Relaxed structures from a DFT study of Ti on Ga's site in GaAs (F-43m)

They can include metastable forms and reference structures, such as a clean host or a free molecule. Learned potentials proposed many of the starting structures, and made any amorphous part.

A periodic cell (As128Ga127Ti, charge +1), relaxed in HSE06:
256
Lattice="-11.3671 11.3671 11.3671 11.3671 -11.3671 11.3671 11.3671 11.3671 -11.3671" pbc="T T T"
Ga 11.343 8.503 -8.502
Ga 8.503 11.344 -8.503
As 7.102 7.102 -7.102
As 12.791 7.101 -7.101
As 9.945 9.946 -7.092
As 7.101 12.79 -7.101
Ga 5.68 5.68 -5.68
Ga 11.36 5.68 -5.68
Ga 8.518 8.518 -5.674
Ga 5.68 11.361 -5.681
As 7.103 4.262 -4.261
As 12.787 4.263 -4.263
As 4.261 7.104 -4.261
As 9.945 7.103 -4.259
As 7.103 9.945 -4.259
As 4.263 12.787 -4.264
Ga 5.688 2.84 -2.839
Ga 11.365 2.842 -2.842
Ga 17.041 2.849 -2.849
Ga 2.84 5.689 -2.839
Ga 8.524 5.681 -2.838
Ga 14.205 5.686 -2.843
Ga 5.681 8.524 -2.839
Ga 11.365 8.524 -2.838
Ga 2.842 11.366 -2.842
Ga 8.525 11.366 -2.838
Ga 5.686 14.205 -2.844
Ga 2.849 17.041 -2.849
As 1.429 1.43 -1.429
As 7.109 1.422 -1.421
As 12.786 1.421 -1.421
As 18.46 1.422 -1.422
As 4.266 4.267 -1.423
As 9.947 4.263 -1.42
As 15.626 4.264 -1.422
As 1.422 7.11 -1.421
As 7.104 7.104 -1.42
As 12.787 7.105 -1.42
As 4.263 9.947 -1.421
As 9.945 9.946 -1.42
As 1.421 12.786 -1.421
As 7.105 12.788 -1.42
As 4.264 15.626 -1.422
As 1.423 18.459 -1.422
Ti 0.001 0.001 0.001
Ga 5.696 0.001 0
Ga 11.366 0 0
Ga 17.038 0 0
Ga 8.529 2.843 0.002
Ga 14.205 2.843 -0.002
Ga 2.865 2.864 0.024
Ga 0.001 5.697 0
Ga 5.687 5.687 0.007
Ga 11.367 5.684 0
Ga 2.843 8.53 0.002
Ga 8.525 8.525 0.001
Ga 0 11.367 0
Ga 5.684 11.367 0
Ga 2.843 14.205 -0.002
Ga 0 17.038 0
As 1.429 -1.43 1.429
As 7.109 -1.421 1.422
As 12.786 -1.422 1.422
As 18.459 -1.422 1.423
As -1.43 1.43 1.429
As 4.275 1.423 1.423
As 9.947 1.421 1.422
As 15.625 1.421 1.421
As 1.423 4.275 1.423
As 7.108 4.265 1.423
As 12.787 4.263 1.421
As -1.421 7.109 1.421
As 4.265 7.109 1.422
As 9.946 7.105 1.42
As 1.421 9.948 1.421
As 7.104 9.947 1.42
As -1.422 12.786 1.422
As 4.262 12.787 1.42
As 1.421 15.625 1.421
As -1.422 18.459 1.423
Ga 5.688 -2.839 2.839
Ga 11.365 -2.842 2.843
Ga 17.041 -2.849 2.849
Ga 8.529 0.002 2.843
Ga 14.205 -0.002 2.843
Ga 11.368 2.842 2.842
Ga 17.047 2.839 2.839
Ga -2.839 5.688 2.84
Ga 8.529 5.687 2.844
Ga 14.211 5.681 2.839
Ga 0.002 8.529 2.843
Ga 5.686 8.529 2.844
Ga 11.369 8.524 2.838
Ga -2.843 11.366 2.843
Ga 2.842 11.368 2.842
Ga 8.524 11.369 2.838
Ga -0.002 14.205 2.843
Ga 5.68 14.211 2.839
Ga -2.85 17.041 2.849
Ga 2.839 17.046 2.839
Ga 2.863 0.023 2.864
Ga 5.693 2.85 2.85
Ga 0.023 2.864 2.864
Ga 2.85 5.694 2.85
As 7.103 -4.261 4.262
As 12.787 -4.263 4.264
As 4.266 -1.424 4.266
As 9.947 -1.42 4.263
As 15.626 -1.422 4.264
As 1.423 1.423 4.275
As 7.108 1.422 4.265
As 12.787 1.42 4.263
As -1.423 4.266 4.266
As 4.266 4.266 4.266
As 9.947 4.263 4.264
As 15.631 4.261 4.261
As -4.261 7.103 4.261
As 1.422 7.108 4.265
As 7.106 7.106 4.265
As 12.789 7.103 4.259
As -1.421 9.947 4.263
As 4.263 9.947 4.264
As 9.946 9.946 4.258
As -4.264 12.787 4.264
As 1.42 12.787 4.263
As 7.102 12.789 4.259
As -1.422 15.626 4.265
As 4.261 15.631 4.262
Ga 5.68 -5.68 5.68
Ga 11.36 -5.68 5.681
Ga 2.839 -2.839 5.688
Ga 8.524 -2.839 5.681
Ga 14.205 -2.843 5.686
Ga 0.001 0 5.697
Ga 5.687 0.006 5.687
Ga 11.367 0 5.684
Ga -2.839 2.839 5.688
Ga 2.85 2.85 5.694
Ga 8.528 2.844 5.687
Ga 14.211 2.838 5.681
Ga -5.68 5.68 5.68
Ga 0.006 5.687 5.687
Ga 5.688 5.688 5.688
Ga 11.373 5.68 5.681
Ga -2.839 8.524 5.681
Ga 2.843 8.529 5.687
Ga 8.529 8.529 5.68
Ga -5.681 11.361 5.681
Ga 0 11.367 5.684
Ga 5.68 11.373 5.681
Ga -2.844 14.206 5.687
Ga 2.838 14.211 5.681
As 7.101 -7.102 7.102
As 12.791 -7.101 7.102
As 4.261 -4.262 7.104
As 9.945 -4.259 7.103
As 1.421 -1.421 7.11
As 7.103 -1.421 7.104
As 12.787 -1.42 7.105
As -1.421 1.421 7.109
As 4.264 1.422 7.109
As 9.946 1.42 7.105
As -4.262 4.261 7.103
As 1.422 4.265 7.108
As 7.106 4.264 7.107
As 12.789 4.259 7.103
As -7.102 7.101 7.102
As -1.421 7.104 7.104
As 4.264 7.106 7.106
As 9.944 7.101 7.102
As -4.26 9.945 7.103
As 1.42 9.947 7.105
As 7.101 9.944 7.102
As -7.102 12.791 7.102
As -1.421 12.787 7.105
As 4.259 12.789 7.103
Ga 11.343 -8.503 8.503
Ga 8.517 -5.674 8.518
Ga 5.681 -2.839 8.524
Ga 11.366 -2.838 8.525
Ga 2.843 0.002 8.53
Ga 8.525 0.001 8.525
Ga 0.002 2.843 8.529
Ga 5.686 2.844 8.529
Ga 11.369 2.838 8.525
Ga -2.839 5.681 8.524
Ga 2.844 5.686 8.529
Ga 8.529 5.68 8.529
Ga -5.674 8.518 8.518
Ga 0.001 8.525 8.525
Ga 5.679 8.529 8.529
Ga 11.391 8.503 8.504
Ga -8.504 11.344 8.504
Ga -2.839 11.365 8.525
Ga 2.838 11.369 8.525
Ga 8.504 11.391 8.504
As 9.945 -7.092 9.945
As 7.103 -4.259 9.946
As 4.263 -1.42 9.948
As 9.945 -1.42 9.946
As 1.421 1.421 9.948
As 7.104 1.42 9.947
As -1.421 4.263 9.947
As 4.263 4.263 9.947
As 9.946 4.258 9.947
As -4.26 7.103 9.946
As 1.42 7.104 9.947
As 7.101 7.102 9.944
As -7.092 9.945 9.945
As -1.42 9.945 9.946
As 4.258 9.946 9.946
As 9.939 9.938 9.939
Ga 8.503 -8.503 11.343
Ga -8.503 8.503 11.343
Ga 5.68 -5.681 11.361
Ga 2.842 -2.842 11.366
Ga 8.524 -2.839 11.366
Ga 0 0 11.367
Ga 5.684 0 11.368
Ga -2.842 2.842 11.366
Ga 2.842 2.842 11.369
Ga 8.524 2.838 11.369
Ga -5.681 5.68 11.361
Ga 0 5.684 11.368
Ga 5.68 5.68 11.374
Ga -2.839 8.524 11.366
Ga 2.838 8.524 11.369
Ga 8.503 8.503 11.392
As 7.101 -7.101 12.791
As 4.263 -4.264 12.788
As 1.421 -1.422 12.787
As 7.104 -1.421 12.788
As -1.422 1.422 12.787
As 4.262 1.42 12.788
As -4.264 4.263 12.788
As 1.42 4.263 12.787
As 7.102 4.259 12.789
As -7.101 7.101 12.791
As -1.421 7.105 12.788
As 4.259 7.103 12.789
Ga 5.686 -2.844 14.206
Ga 2.843 -0.002 14.205
Ga -0.002 2.843 14.206
Ga 5.68 2.838 14.211
Ga -2.844 5.686 14.206
Ga 2.838 5.681 14.211
As 4.264 -1.422 15.627
As 1.421 1.421 15.625
As -1.422 4.264 15.626
As 4.261 4.262 15.631
Ga 2.849 -2.849 17.041
Ga 0 0 17.038
Ga -2.85 2.849 17.041
Ga 2.839 2.839 17.047
As 1.422 -1.422 18.46
As -1.423 1.422 18.459

A periodic cell (As128Ga127Ti, net moment 1 μB), relaxed in HSE06:
256
Lattice="-11.3671 11.3671 11.3671 11.3671 -11.3671 11.3671 11.3671 11.3671 -11.3671" pbc="T T T"
Ga 11.371 8.507 -8.498
Ga 8.506 11.371 -8.498
As 7.105 7.105 -7.104
As 12.79 7.09 -7.084
As 9.944 9.944 -7.095
As 7.089 12.79 -7.084
Ga 5.684 5.684 -5.684
Ga 11.365 5.674 -5.671
Ga 8.524 8.524 -5.678
Ga 5.674 11.365 -5.671
As 7.105 4.263 -4.263
As 12.789 4.257 -4.256
As 4.263 7.105 -4.263
As 9.945 7.102 -4.258
As 7.102 9.945 -4.258
As 4.256 12.789 -4.256
Ga 11.366 2.838 -2.838
Ga 17.052 2.841 -2.841
Ga 8.524 5.682 -2.839
Ga 14.209 5.682 -2.839
Ga 5.682 8.525 -2.839
Ga 11.367 8.524 -2.839
Ga 2.837 11.367 -2.838
Ga 8.524 11.367 -2.839
Ga 5.681 14.21 -2.839
Ga 2.84 17.053 -2.841
As 7.103 1.42 -1.421
As 12.789 1.419 -1.419
As 4.266 4.267 -1.423
As 9.945 4.261 -1.42
As 15.631 4.261 -1.42
As 1.42 7.103 -1.421
As 7.104 7.105 -1.42
As 12.788 7.103 -1.42
As 4.26 9.946 -1.42
As 9.946 9.946 -1.42
As 1.418 12.789 -1.419
As 7.103 12.788 -1.419
As 4.261 15.631 -1.42
Ti 0 0 0
Ga 5.681 0 0
Ga 11.367 0 0
Ga 17.052 0 0
Ga 2.847 2.847 -0.003
Ga 8.524 2.84 0
Ga 14.21 2.84 0
Ga 0 5.681 0
Ga 5.685 5.685 0.001
Ga 11.367 5.682 0
Ga 2.84 8.524 0
Ga 8.525 8.525 0
Ga 0 11.367 0
Ga 5.682 11.367 0
Ga 2.84 14.21 0
Ga 0 17.053 0
As 7.103 -1.42 1.422
As 12.789 -1.419 1.42
As 18.474 -1.418 1.423
As 4.259 1.418 1.423
As 9.945 1.419 1.42
As 15.631 1.42 1.422
As 1.418 4.259 1.423
As 7.103 4.261 1.42
As 12.788 4.261 1.42
As -1.42 7.103 1.422
As 4.261 7.103 1.42
As 9.946 7.103 1.42
As 1.418 9.945 1.42
As 7.103 9.946 1.42
As -1.419 12.789 1.42
As 4.26 12.789 1.42
As 1.42 15.631 1.422
As -1.418 18.475 1.423
As 1.447 -1.446 1.474
As -1.447 1.446 1.474
Ga 5.684 -2.84 2.845
Ga 11.366 -2.838 2.838
Ga 17.052 -2.841 2.841
Ga 8.524 0 2.843
Ga 14.21 0 2.843
Ga 5.681 2.841 2.841
Ga 11.367 2.838 2.838
Ga 17.05 2.84 2.845
Ga -2.841 5.684 2.845
Ga 2.84 5.681 2.841
Ga 8.524 5.682 2.839
Ga 14.209 5.682 2.84
Ga 0 8.524 2.843
Ga 5.681 8.524 2.839
Ga 11.367 8.524 2.84
Ga -2.838 11.367 2.838
Ga 2.837 11.368 2.838
Ga 8.524 11.367 2.84
Ga 0 14.21 2.843
Ga 5.682 14.21 2.84
Ga -2.841 17.053 2.841
Ga 2.84 17.05 2.845
Ga 2.86 -0.004 2.869
Ga -0.005 2.86 2.869
As 7.105 -4.263 4.264
As 12.789 -4.257 4.256
As 4.277 -1.423 4.283
As 9.946 -1.42 4.263
As 15.63 -1.421 4.264
As 1.423 1.423 4.272
As 7.103 1.421 4.264
As 12.788 1.421 4.263
As -1.423 4.277 4.283
As 4.262 4.262 4.264
As 9.945 4.257 4.256
As 15.629 4.263 4.264
As -4.263 7.105 4.263
As 1.421 7.104 4.264
As 7.102 7.102 4.258
As 12.789 7.102 4.258
As -1.421 9.946 4.263
As 4.256 9.945 4.256
As 9.946 9.946 4.259
As -4.257 12.789 4.256
As 1.42 12.788 4.263
As 7.102 12.789 4.258
As -1.421 15.631 4.264
As 4.263 15.629 4.264
Ga 5.684 -5.684 5.685
Ga 2.843 -2.843 5.692
Ga 8.526 -2.842 5.684
Ga 14.209 -2.841 5.683
Ga 0 0 5.688
Ga 5.693 0.002 5.696
Ga 11.367 0 5.684
Ga -2.844 2.843 5.692
Ga 2.843 2.843 5.689
Ga 8.525 2.841 5.683
Ga 14.208 2.842 5.684
Ga -5.684 5.684 5.685
Ga 0.002 5.693 5.696
Ga 5.683 5.683 5.683
Ga 11.369 5.674 5.672
Ga -2.842 8.526 5.684
Ga 2.841 8.525 5.683
Ga 8.524 8.524 5.676
Ga 0 11.367 5.684
Ga 5.674 11.369 5.672
Ga -2.841 14.209 5.683
Ga 2.842 14.208 5.684
As 7.105 -7.105 7.104
As 4.265 -4.265 7.109
As 9.946 -4.263 7.104
As 1.421 -1.421 7.109
As 7.11 -1.422 7.111
As 12.787 -1.421 7.105
As -1.421 1.421 7.109
As 4.265 1.422 7.109
As 9.946 1.421 7.105
As -4.265 4.265 7.109
As 1.422 4.265 7.109
As 7.104 4.262 7.104
As 12.788 4.264 7.104
As -7.106 7.105 7.104
As -1.422 7.11 7.111
As 4.262 7.104 7.104
As 9.944 7.09 7.085
As -4.264 9.946 7.104
As 1.421 9.947 7.105
As 7.089 9.944 7.084
As -1.421 12.788 7.105
As 4.263 12.788 7.104
Ga 8.526 -5.686 8.526
Ga 14.207 -5.683 8.523
Ga 5.685 -2.843 8.528
Ga 11.367 -2.843 8.525
Ga 2.843 0 8.528
Ga 8.529 0 8.529
Ga 0 2.843 8.528
Ga 5.685 2.843 8.528
Ga 11.367 2.843 8.525
Ga -2.843 5.685 8.528
Ga 2.842 5.685 8.528
Ga 8.526 5.683 8.523
Ga -5.686 8.526 8.526
Ga 0 8.53 8.529
Ga 5.683 8.527 8.523
Ga 11.363 8.507 8.499
Ga -2.843 11.367 8.524
Ga 2.843 11.367 8.524
Ga 8.506 11.363 8.498
Ga -5.683 14.208 8.523
As 9.949 -7.108 9.945
As 7.106 -4.264 9.947
As 4.264 -1.421 9.948
As 9.948 -1.422 9.948
As 1.421 1.421 9.947
As 7.106 1.422 9.948
As -1.421 4.264 9.948
As 4.262 4.263 9.947
As 9.947 4.264 9.946
As -4.264 7.106 9.947
As 1.421 7.107 9.948
As 7.1 7.101 9.944
As 12.785 7.108 9.945
As -7.108 9.949 9.945
As -1.422 9.948 9.948
As 4.264 9.947 9.946
As 9.92 9.921 9.893
As 7.107 12.785 9.945
Ga 8.519 -8.52 11.37
Ga 5.682 -5.682 11.367
Ga 2.842 -2.842 11.367
Ga 8.527 -2.843 11.367
Ga 0 0 11.367
Ga 5.685 0 11.367
Ga -2.842 2.842 11.367
Ga 2.842 2.842 11.367
Ga 8.527 2.843 11.367
Ga -5.682 5.682 11.367
Ga 0 5.685 11.367
Ga 5.682 5.682 11.368
Ga -8.52 8.52 11.37
Ga -2.843 8.527 11.367
Ga 2.843 8.527 11.367
Ga 8.52 8.52 11.364
As 7.1 -7.1 12.791
As 4.262 -4.262 12.787
As 1.421 -1.421 12.787
As 7.106 -1.421 12.787
As -1.421 1.421 12.787
As 4.264 1.421 12.787
As -4.263 4.262 12.787
As 1.421 4.264 12.787
As 7.106 4.264 12.787
As -7.101 7.101 12.791
As -1.422 7.107 12.787
As 4.264 7.106 12.787
Ga 5.685 -2.842 14.207
Ga 2.843 0 14.207
Ga 0 2.843 14.207
Ga 5.685 2.843 14.206
Ga -2.843 5.685 14.207
Ga 2.842 5.685 14.206
As 4.265 -1.422 15.625
As 1.421 1.421 15.626
As -1.422 4.265 15.625
As 4.265 4.265 15.625
Ga 2.843 -2.843 17.045
Ga 0 0 17.046
Ga 5.693 -0.002 17.039
Ga -2.843 2.843 17.045
Ga 2.843 2.843 17.043
Ga -0.002 5.693 17.039
As 1.423 -1.423 18.463
As -1.423 1.423 18.463
As 4.277 1.423 18.451
As 1.423 4.277 18.452
Ga 2.86 0.004 19.865
Ga 0.004 2.86 19.866
As 1.447 1.446 21.26

A periodic cell (As128Ga127Ti, charge -1, net moment 2 μB), relaxed in HSE06:
256
Lattice="-11.3671 11.3671 11.3671 11.3671 -11.3671 11.3671 11.3671 11.3671 -11.3671" pbc="T T T"
Ga 11.397 8.512 -8.512
Ga 8.512 11.397 -8.512
As 7.108 7.108 -7.108
As 12.791 7.081 -7.081
As 9.947 9.947 -7.114
As 7.081 12.791 -7.082
Ga 5.688 5.688 -5.688
Ga 11.37 5.671 -5.671
Ga 8.533 8.533 -5.692
Ga 5.671 11.37 -5.671
As 7.109 4.266 -4.266
As 12.789 4.253 -4.253
As 4.266 7.109 -4.266
As 9.947 7.105 -4.265
As 7.105 9.947 -4.265
As 4.253 12.789 -4.253
Ga 5.685 2.846 -2.846
Ga 11.367 2.836 -2.836
Ga 17.059 2.834 -2.834
Ga 2.846 5.686 -2.846
Ga 8.528 5.687 -2.844
Ga 14.211 5.68 -2.838
Ga 5.686 8.528 -2.844
Ga 11.369 8.526 -2.846
Ga 2.836 11.367 -2.836
Ga 8.526 11.369 -2.846
Ga 5.68 14.211 -2.838
Ga 2.834 17.059 -2.834
As 1.469 1.47 -1.47
As 7.1 1.421 -1.421
As 12.79 1.418 -1.418
As 18.481 1.42 -1.42
As 4.285 4.286 -1.424
As 9.945 4.262 -1.42
As 15.631 4.262 -1.42
As 1.42 7.101 -1.421
As 7.114 7.114 -1.422
As 12.787 7.105 -1.421
As 4.262 9.946 -1.421
As 9.949 9.949 -1.423
As 1.418 12.79 -1.418
As 7.105 12.787 -1.421
As 4.261 15.631 -1.42
As 1.42 18.481 -1.42
Ti 0 0 0
Ga 5.671 0 0
Ga 11.367 0 0
Ga 17.062 0 0
Ga 8.521 2.841 -0.002
Ga 14.212 2.841 0.002
Ga 2.854 2.855 -0.03
Ga 0 5.672 0
Ga 5.696 5.696 -0.003
Ga 11.367 5.683 0
Ga 2.841 8.522 -0.002
Ga 8.531 8.531 0
Ga 0 11.367 0
Ga 5.683 11.367 0
Ga 2.841 14.213 0.002
Ga 0 17.062 0
As 7.1 -1.421 1.421
As 12.79 -1.418 1.418
As 18.481 -1.42 1.42
As 4.253 1.42 1.42
As 9.943 1.418 1.418
As 15.633 1.421 1.421
As 1.42 4.253 1.42
As 7.102 4.262 1.42
As 12.788 4.262 1.421
As -1.421 7.101 1.421
As 4.261 7.103 1.42
As 9.946 7.105 1.422
As 1.418 9.944 1.418
As 7.105 9.947 1.421
As -1.418 12.79 1.418
As 4.262 12.788 1.421
As 1.42 15.634 1.421
As -1.42 18.481 1.42
As 1.47 -1.47 1.47
As -1.47 1.47 1.47
Ga 5.685 -2.847 2.847
Ga 11.367 -2.836 2.836
Ga 17.059 -2.834 2.834
Ga 8.521 -0.002 2.841
Ga 14.212 0.002 2.841
Ga 5.675 2.834 2.834
Ga 11.366 2.836 2.836
Ga 17.048 2.846 2.846
Ga -2.847 5.686 2.846
Ga 2.834 5.675 2.834
Ga 8.523 5.68 2.839
Ga 14.205 5.687 2.844
Ga -0.002 8.522 2.841
Ga 5.68 8.523 2.839
Ga 11.365 8.526 2.846
Ga -2.836 11.367 2.836
Ga 2.836 11.367 2.836
Ga 8.526 11.365 2.846
Ga 0.002 14.212 2.841
Ga 5.686 14.206 2.844
Ga 2.846 17.048 2.847
Ga -2.834 17.059 2.834
Ga 2.855 -0.03 2.855
Ga -0.03 2.855 2.855
As 7.109 -4.266 4.266
As 12.789 -4.253 4.253
As 4.285 -1.424 4.286
As 9.945 -1.42 4.262
As 15.631 -1.42 4.261
As 1.42 1.42 4.253
As 7.102 1.42 4.262
As 12.788 1.42 4.262
As -1.424 4.286 4.286
As 4.259 4.259 4.259
As 9.945 4.253 4.253
As 15.625 4.266 4.266
As -4.267 7.109 4.266
As 1.42 7.103 4.262
As 7.101 7.101 4.258
As 12.787 7.105 4.265
As -1.421 9.946 4.262
As 4.253 9.945 4.253
As 9.946 9.946 4.267
As -4.253 12.789 4.253
As 1.42 12.788 4.262
As 7.105 12.787 4.265
As -1.42 15.631 4.262
As 4.266 15.625 4.266
Ga 5.688 -5.688 5.689
Ga 11.37 -5.671 5.671
Ga 2.846 -2.847 5.686
Ga 8.528 -2.844 5.687
Ga 14.211 -2.838 5.68
Ga 0 0 5.671
Ga 5.696 -0.003 5.696
Ga 11.367 0 5.684
Ga -2.847 2.846 5.686
Ga 2.834 2.834 5.675
Ga 8.523 2.838 5.68
Ga 14.205 2.844 5.687
Ga -5.689 5.688 5.689
Ga -0.003 5.696 5.696
Ga 5.678 5.679 5.679
Ga 11.364 5.671 5.671
Ga -2.844 8.528 5.687
Ga 2.838 8.523 5.68
Ga 8.52 8.521 5.682
Ga -5.671 11.37 5.671
Ga 0 11.367 5.684
Ga 5.671 11.364 5.671
Ga -2.839 14.211 5.681
Ga 2.844 14.205 5.687
As 7.108 -7.108 7.108
As 12.79 -7.081 7.081
As 4.266 -4.266 7.109
As 9.947 -4.264 7.106
As 1.42 -1.421 7.101
As 7.114 -1.422 7.114
As 12.787 -1.421 7.105
As -1.421 1.421 7.1
As 4.261 1.42 7.103
As 9.946 1.421 7.105
As -4.267 4.266 7.109
As 1.42 4.262 7.103
As 7.101 4.258 7.101
As 12.787 4.264 7.105
As -7.109 7.108 7.108
As -1.423 7.114 7.114
As 4.258 7.101 7.101
As 9.943 7.082 7.082
As -4.265 9.947 7.106
As 1.421 9.946 7.105
As 7.081 9.943 7.082
As -7.082 12.791 7.082
As -1.422 12.787 7.105
As 4.264 12.787 7.106
Ga 11.397 -8.512 8.512
Ga 8.533 -5.692 8.533
Ga 5.686 -2.844 8.529
Ga 11.369 -2.845 8.526
Ga 2.841 -0.002 8.522
Ga 8.531 0 8.531
Ga -0.002 2.841 8.521
Ga 5.68 2.838 8.523
Ga 11.365 2.846 8.526
Ga -2.844 5.687 8.529
Ga 2.838 5.68 8.523
Ga 8.52 5.681 8.521
Ga -5.692 8.533 8.533
Ga -0.001 8.531 8.531
Ga 5.681 8.52 8.521
Ga 11.336 8.512 8.513
Ga 8.512 11.337 8.512
Ga -8.513 11.397 8.513
Ga -2.846 11.369 8.526
Ga 2.845 11.365 8.526
As 9.947 -7.114 9.948
As 7.105 -4.265 9.947
As 4.262 -1.421 9.946
As 9.949 -1.423 9.949
As 1.418 1.418 9.944
As 7.105 1.421 9.947
As -1.421 4.262 9.946
As 4.253 4.253 9.945
As 9.946 4.266 9.946
As -4.265 7.105 9.947
As 1.421 7.105 9.947
As 7.081 7.081 9.944
As -7.115 9.947 9.947
As -1.424 9.949 9.949
As 4.266 9.946 9.946
As 9.897 9.897 9.897
Ga 8.512 8.512 11.337
Ga 8.512 -8.512 11.398
Ga 5.671 -5.671 11.37
Ga 2.835 -2.836 11.368
Ga 8.526 -2.846 11.369
Ga 0 0 11.367
Ga 5.683 0 11.367
Ga -2.836 2.836 11.367
Ga 2.835 2.836 11.367
Ga 8.526 2.845 11.365
Ga -5.671 5.671 11.37
Ga 0 5.683 11.367
Ga 5.671 5.671 11.364
Ga -8.512 8.512 11.398
Ga -2.846 8.526 11.369
Ga 2.845 8.526 11.365
As 7.081 -7.082 12.791
As 4.253 -4.253 12.79
As 1.418 -1.418 12.791
As 7.105 -1.421 12.788
As -1.418 1.418 12.791
As 4.262 1.42 12.789
As -4.253 4.253 12.789
As 1.42 4.262 12.788
As 7.105 4.264 12.787
As -7.082 7.081 12.791
As -1.422 7.105 12.788
As 4.264 7.105 12.787
Ga 5.68 -2.838 14.211
Ga 2.841 0.002 14.213
Ga 0.002 2.841 14.213
Ga 5.686 2.844 14.206
Ga -2.839 5.68 14.211
Ga 2.843 5.687 14.206
As 4.261 -1.42 15.632
As 1.42 1.421 15.634
As -1.42 4.262 15.632
As 4.266 4.266 15.625
Ga 2.846 2.847 17.049
Ga 2.833 -2.834 17.06
Ga 0 0 17.063
Ga -2.834 2.834 17.059
As 1.419 -1.42 18.482
As -1.42 1.42 18.482
